Relaxed surfaces of Pt2GaSi3 (R3m)

Miller indices refer to the conventional cell with roughly a = 4.1 Å, c = 20.2 Å. A slab's termination, or an adsorbate's site, needn't be the most stable one. Unless it was free, the lattice is the bulk crystal's, which may come from another functional.

A (0001) slab (2 Ga, 4 Pt and 6 Si atoms), relaxed in r2SCAN with the first 6 atoms held:
12
Lattice="4.0905 0 0 -2.0452 3.5425 0 0 0 26.0093" pbc="T T F"
Si 2.045 1.181 10.518
Pt 0 2.362 11.264
Ga 0 0 12.188
Si 0 2.362 13.822
Pt 0 0 14.748
Si 2.045 1.181 15.532
Si 0 0 7.319
Pt 2.045 1.181 8.036
Si 0 2.362 8.819
Si 0 0 17.251
Pt 2.045 1.181 17.956
Ga 0 2.362 18.96

A (0001) slab (2 Ga, 4 Pt and 6 Si atoms), relaxed in r2SCAN with the first 6 atoms held:
12
Lattice="4.0905 0 0 -2.0452 3.5425 0 0 0 25.9458" pbc="T T F"
Si 2.045 1.181 10.414
Pt 0 2.362 11.34
Si 0 0 12.124
Si 0 2.362 13.822
Pt 0 0 14.568
Ga 2.045 1.181 15.492
Si 0 0 7.203
Pt 2.045 1.181 7.873
Ga 0 2.362 8.768
Si 0 0 17.133
Pt 2.045 1.181 18.027
Si 0 2.362 18.697

A (01-12) slab (5 Ga, 10 Pt and 15 Si atoms), relaxed in r2SCAN with the first 10 atoms held:
30
Lattice="4.0905 0 0 0 7.1151 0 0 0 29.264" pbc="T T F"
Si 2.045 1.172 12.112
Si 0 4.779 12.129
Si 0 2.393 13.793
Ga 2.045 5.962 13.797
Pt 2.045 1.262 14.647
Pt 0 4.698 14.604
Si 2.045 3.603 15.471
Si 0 7.112 15.453
Si 2.045 1.218 17.135
Ga 0 4.786 17.139
Ga 2.045 1.223 7.068
Si 0 4.726 7.281
Pt 0 7.063 7.915
Pt 2.045 3.614 8.055
Si 0 2.352 8.748
Si 2.045 5.969 8.772
Ga 0 0.03 10.426
Si 2.045 3.556 10.471
Pt 0 2.432 11.327
Pt 2.045 5.877 11.263
Pt 2.045 3.516 17.946
Pt 0 0.094 17.991
Si 2.045 5.935 18.77
Si 0 2.431 18.855
Si 0 0.066 20.477
Ga 2.045 3.605 20.491
Pt 2.045 6.044 21.239
Pt 0 2.362 21.339
Si 0 4.804 21.922
Si 2.045 1.232 22.029

A (01-15) slab (5 Ga, 10 Pt and 15 Si atoms), relaxed in r2SCAN with the first 12 atoms held:
30
Lattice="4.0905 0 0 2.0452 8.939 0 0 0 26.8672" pbc="T T F"
Ga 2.045 1.47 11.107
Pt 2.045 8.935 11.384
Si 4.09 7.595 11.778
Si 4.09 4.761 12.43
Pt 2.045 3.392 12.798
Si 4.09 1.917 13.073
Ga 2.045 8.069 13.767
Pt 4.09 6.595 14.044
Si 2.045 5.256 14.438
Si 2.045 2.421 15.089
Pt 4.09 1.052 15.458
Si 4.09 8.516 15.733
Si 2.044 0.334 7.359
Pt 2.045 7.931 7.718
Si 4.09 6.523 7.808
Ga 4.092 3.95 8.128
Pt 2.047 2.392 8.674
Si 4.092 1.026 9.073
Si 2.045 6.983 9.88
Pt 4.091 5.684 10.241
Si 2.047 4.225 10.343
Ga 4.092 5.765 16.486
Pt 2.047 4.268 16.634
Si 4.092 2.995 17.075
Si 4.093 0.134 17.786
Pt 4.093 7.717 18.112
Si 2.047 6.207 18.401
Pt 4.094 2.071 19.258
Ga 2.049 3.77 19.283
Si 2.048 0.75 19.543

A (01-18) slab (6 Ga, 12 Pt and 18 Si atoms), relaxed in r2SCAN with the first 18 atoms held:
36
Lattice="4.0905 0 0 0 11.5882 0 0 0 26.5728" pbc="T T F"
Pt 2.045 0.034 11.18
Ga 0 1.532 11.249
Si 0 4.404 11.214
Si 0 7.319 11.24
Pt 2.045 5.902 11.284
Si 0 10.228 11.256
Pt 0 8.734 13.232
Si 2.045 1.516 13.265
Pt 0 3.015 13.336
Si 2.045 4.431 13.291
Si 2.045 7.34 13.308
Ga 2.045 10.232 13.301
Si 0 1.544 15.343
Pt 2.045 5.847 15.283
Si 0 10.216 15.317
Pt 2.045 0.127 15.388
Si 0 4.452 15.359
Ga 0 7.344 15.353
Si 0 1.423 7.373
Si 0 10.347 7.401
Pt 2.045 0.081 7.461
Ga 2.045 4.653 8.899
Pt 0 3.08 9.144
Si 2.045 7.239 9.171
Pt 0 8.688 9.233
Si 2.045 1.683 9.259
Si 2.045 10.087 9.258
Pt 0 3.059 17.317
Si 2.045 10.156 17.341
Si 2.045 1.662 17.421
Si 2.045 7.317 17.362
Pt 0 8.786 17.401
Ga 2.045 4.615 17.624
Pt 2.045 11.584 19.239
Ga 0 1.536 19.312
Si 0 10.297 19.285
